Relaxed crystal structures

MnCoGa (P-3m1), relaxed in r2SCAN:
{"group": "P-3m1", "cell": {"a": 4.118, "c": 5.198}, "sites": [["Mn", "1a", 0, 0, 0], ["Mn", "1b", 0, 0, 0.5], ["Co", "2d", "1/3", "2/3", 0.1946], ["Ga", "2d", "1/3", "2/3", 0.7152]]}

Mn3Co2Ga (Cmmm), relaxed in r2SCAN:
{"group": "Cmmm", "cell": {"a": 4.101, "b": 12.246, "c": 2.992}, "sites": [["Mn", "2a", 0, 0, 0], ["Mn", "4i", 0, 0.3263, 0], ["Co", "4j", 0, 0.164, 0.5], ["Ga", "2c", 0.5, 0, 0.5]]}

Co4ZnGa3 (Im-3m), relaxed in r2SCAN:
{"group": "Im-3m", "cell": {"a": 5.718}, "sites": [["Co", "8c", 0.25, 0.25, 0.25], ["Zn", "2a", 0, 0, 0], ["Ga", "6b", 0, 0.5, 0.5]]}

MgCo2Ga (Fm-3m), relaxed in r2SCAN:
{"group": "Fm-3m", "cell": {"a": 5.904}, "sites": [["Co", "8c", 0.25, 0.25, 0.25], ["Mg", "4b", 0.5, 0.5, 0.5], ["Ga", "4a", 0, 0, 0]]}

CmCoGa (P-62m), relaxed in r2SCAN:
{"group": "P-62m", "cell": {"a": 6.861, "c": 3.997}, "sites": [["Cm", "3g", 0.5903, 0, 0.5], ["Ga", "3f", 0.2333, 0, 0], ["Co", "2c", "1/3", "2/3", 0], ["Co", "1b", 0, 0, 0.5]]}

Co2GaAs (P-6m2), relaxed in r2SCAN:
{"group": "P-6m2", "cell": {"a": 3.472, "c": 5.15}, "sites": [["Co", "2g", 0, 0, 0.2619], ["Ga", "1c", "1/3", "2/3", 0], ["As", "1f", "2/3", "1/3", 0.5]]}
